Relaxed structures: Pnma Cs2S(001) on I4/mmm Sr3Ti2O7(001)

2 cells of Cs2S(001) on 6 of Sr3Ti2O7(001), with [010] along [1-10]; the film is strained by +2.9% and −2.4% in the plane and −0.2% along its normal. The learned potential PET-MAD placed the film on the substrate, for up to three pairs of terminations. DFT then relaxed up to 6 Å on each side of the interface, with the rest of the substrate held and the rest of the film rigid, and the same atoms of each slab alone.

The interface (32 Cs, 84 O, 16 S, 36 Sr and 24 Ti atoms), relaxed in r2SCAN+rVV10:
192
Lattice="3.896 3.896 0 -11.6881 11.6881 0 0 0 53.76" pbc="T T F"
O -0.004 3.893 7.059
O 3.892 3.893 7.059
O -3.9 7.789 7.059
O -0.004 7.789 7.059
O -7.796 11.685 7.059
O -3.9 11.685 7.059
Sr -1.94 1.952 7.259
Sr -5.836 5.848 7.259
Sr -1.94 5.848 7.259
Sr -9.732 9.744 7.259
Sr -5.836 9.744 7.259
Sr -9.732 13.64 7.259
O -0.001 1.946 9.008
Ti -3.891 3.898 8.968
O -1.949 3.894 9.008
Ti 0.005 3.898 8.968
O 1.947 3.894 9.008
O -3.897 5.842 9.008
O -0.001 5.842 9.008
Ti -7.787 7.794 8.968
O -5.845 7.79 9.008
Ti -3.891 7.794 8.968
O -1.949 7.79 9.008
O -7.793 9.738 9.008
O -3.897 9.738 9.008
Ti -11.683 11.69 8.968
O -9.741 11.686 9.008
Ti -7.787 11.69 8.968
O -5.845 11.686 9.008
O -7.793 13.634 9.008
Sr -1.943 1.949 10.99
O -0.002 3.894 10.976
O 3.894 3.894 10.976
Sr -5.839 5.845 10.99
Sr -1.943 5.845 10.99
O -3.898 7.79 10.976
O -0.002 7.79 10.976
Sr -9.735 9.741 10.99
Sr -5.839 9.741 10.99
O -7.794 11.686 10.976
O -3.898 11.686 10.976
Sr -9.735 13.637 10.99
Ti 0 0 12.945
O 0 1.948 12.915
Ti -3.896 3.896 12.945
O -1.948 3.896 12.915
Ti 0 3.896 12.945
O 1.948 3.896 12.915
O -3.896 5.844 12.915
O 0 5.844 12.915
Ti -7.792 7.792 12.945
O -5.844 7.792 12.915
Ti -3.896 7.792 12.945
O -1.948 7.792 12.915
O -7.792 9.74 12.915
O -3.896 9.74 12.915
O -9.74 11.688 12.915
Ti -7.792 11.688 12.945
O -5.844 11.688 12.915
O -7.792 13.636 12.915
Sr -1.948 1.948 14.713
Sr 1.948 1.948 14.713
Sr -5.844 5.844 14.713
Sr -1.948 5.844 14.713
Sr -9.74 9.74 14.713
Sr -5.844 9.74 14.713
O 0 0 14.902
O -3.896 3.896 14.902
O 0 3.896 14.902
O -7.792 7.792 14.902
O -3.896 7.792 14.902
O -7.792 11.688 14.902
O -1.948 1.948 17.188
O 1.948 1.948 17.188
O -5.844 5.844 17.188
O -1.948 5.844 17.188
O -9.74 9.74 17.188
O -5.844 9.74 17.188
Sr 0 0 17.377
Sr -3.896 3.896 17.377
Sr 0 3.896 17.377
Sr -7.792 7.792 17.377
Sr -3.896 7.792 17.377
Sr -7.792 11.688 17.377
Ti -1.948 1.948 19.145
Ti 1.948 1.948 19.145
Ti -5.844 5.844 19.145
Ti -1.948 5.844 19.145
Ti -9.74 9.74 19.145
Ti -5.844 9.74 19.145
O 0 1.948 19.174
O -1.948 3.896 19.174
O 1.948 3.896 19.174
O -3.896 5.844 19.174
O 0 5.844 19.174
O -5.844 7.792 19.174
O -1.948 7.792 19.174
O -7.792 9.74 19.174
O -3.896 9.74 19.174
O -9.74 11.688 19.174
O -5.844 11.688 19.174
O -7.792 13.636 19.174
Sr -3.883 3.901 21.105
Sr 0.009 3.894 21.084
Sr 3.877 3.879 21.124
O 1.934 5.829 21.113
O -1.942 5.884 21.128
Sr -3.879 7.811 21.123
O -1.941 9.723 21.123
O -5.83 9.756 21.113
Sr -7.797 11.675 21.106
Sr -3.895 11.68 21.084
O -9.723 13.629 21.124
O -5.883 13.63 21.129
O -0.017 2.067 22.995
O -2.003 3.924 23.047
O 0.023 5.805 23.048
O -5.965 7.809 22.992
O -7.819 9.796 23.048
Ti -1.914 1.929 23.109
O 2.037 3.902 23.127
Ti -5.787 5.888 23.139
Ti -1.912 5.868 23.102
O -3.86 5.967 23.104
Ti -5.825 9.704 23.109
O -3.901 9.65 23.127
O -9.862 11.652 23.107
O -5.804 11.666 23.05
Ti -9.784 13.579 23.14
Ti -5.869 13.599 23.103
O -1.831 7.823 23.152
O -7.822 13.52 23.153
Sr 0.007 3.929 24.713
Sr -3.927 11.678 24.714
Sr -3.813 3.944 24.814
Sr -7.84 11.604 24.813
O 1.787 1.907 25.009
O -5.8 6.01 25.006
Sr -3.665 7.838 25.024
Sr -7.841 15.359 25.025
O -1.956 2.03 25.056
O -1.857 5.798 25.057
O -5.924 9.746 25.056
O -5.798 13.545 25.06
Cs -0.027 2.212 27.658
Cs -6.085 7.838 27.66
Cs -0.437 6.067 28.129
S -2.881 8.359 28.118
Cs -6.05 12.181 28.11
S -8.351 14.602 28.124
Cs -4.083 5.782 29.965
Cs -9.659 11.904 29.968
S -1.615 3.608 30.3
S -7.484 9.437 30.294
Cs -4.057 9.785 31.031
Cs 1.933 4.077 31.05
Cs -1.054 6.927 32.523
Cs -6.898 12.771 32.523
S -4.535 6.498 33.236
S -10.379 12.342 33.236
Cs -1.098 3.079 33.598
Cs -6.942 8.923 33.598
Cs 2.609 3.262 35.119
Cs -3.235 9.106 35.119
S 0.204 5.684 35.483
S -5.64 11.528 35.483
Cs -3.281 5.258 36.196
Cs -9.125 11.102 36.196
Cs -0.359 2.338 37.723
Cs -6.203 8.182 37.723
S -2.719 8.604 38.43
S -8.563 14.448 38.43
Cs -0.311 6.187 38.794
Cs -6.155 12.031 38.794
Cs -4.022 6.002 40.319
Cs -9.866 11.846 40.319
S -1.613 3.582 40.683
S -7.457 9.426 40.683
Cs 1.871 4.008 41.391
Cs -3.973 9.851 41.391
Cs -1.068 6.938 42.882
Cs -6.912 12.782 42.882
S -4.491 6.456 43.768
S -10.335 12.3 43.768
Cs -1.041 3.017 43.922
Cs -6.885 8.861 43.922
Cs 2.621 3.253 45.744
S 0.224 5.644 45.688
Cs -3.223 9.097 45.744
S -5.62 11.488 45.688
Cs -2.908 4.878 46.647
Cs -8.752 10.722 46.647

The strained slab of Pnma Cs2S(001) alone (32 Cs and 16 S atoms), relaxed in r2SCAN+rVV10:
48
Lattice="3.896 3.896 0 -11.6881 11.6881 0 0 0 33.6" pbc="T T F"
Cs 0.013 1.984 7.176
Cs -5.834 7.81 7.18
Cs -0.284 6.168 8.084
S -2.686 8.559 8.08
Cs -6.142 12.02 8.079
S -8.53 14.423 8.076
Cs -3.949 5.93 9.839
Cs -9.794 11.788 9.837
S -1.545 3.537 10.005
S -7.4 9.38 10
Cs 1.875 4.016 10.898
Cs -3.979 9.856 10.891
Cs -1.047 6.93 12.373
Cs -6.891 12.774 12.373
S -4.528 6.502 13.086
S -10.372 12.346 13.086
Cs -1.091 3.083 13.448
Cs -6.935 8.927 13.448
Cs 2.617 3.266 14.969
Cs -3.227 9.11 14.969
S 0.211 5.687 15.333
S -5.633 11.531 15.333
Cs -3.274 5.261 16.046
Cs -9.118 11.105 16.046
Cs -0.352 2.341 17.573
Cs -6.196 8.185 17.573
S -2.711 8.608 18.28
S -8.555 14.452 18.28
Cs -0.304 6.19 18.644
Cs -6.148 12.034 18.644
Cs -4.015 6.006 20.169
Cs -9.859 11.85 20.169
S -1.606 3.586 20.533
S -7.45 9.43 20.533
Cs 1.878 4.011 21.241
Cs -3.966 9.855 21.241
Cs -1.061 6.942 22.732
Cs -6.905 12.786 22.732
S -4.483 6.46 23.618
S -10.327 12.304 23.618
Cs -1.034 3.02 23.772
Cs -6.878 8.864 23.772
S 0.232 5.647 25.538
S -5.612 11.491 25.538
Cs 2.628 3.257 25.594
Cs -3.216 9.101 25.594
Cs -2.901 4.881 26.497
Cs -8.745 10.725 26.497
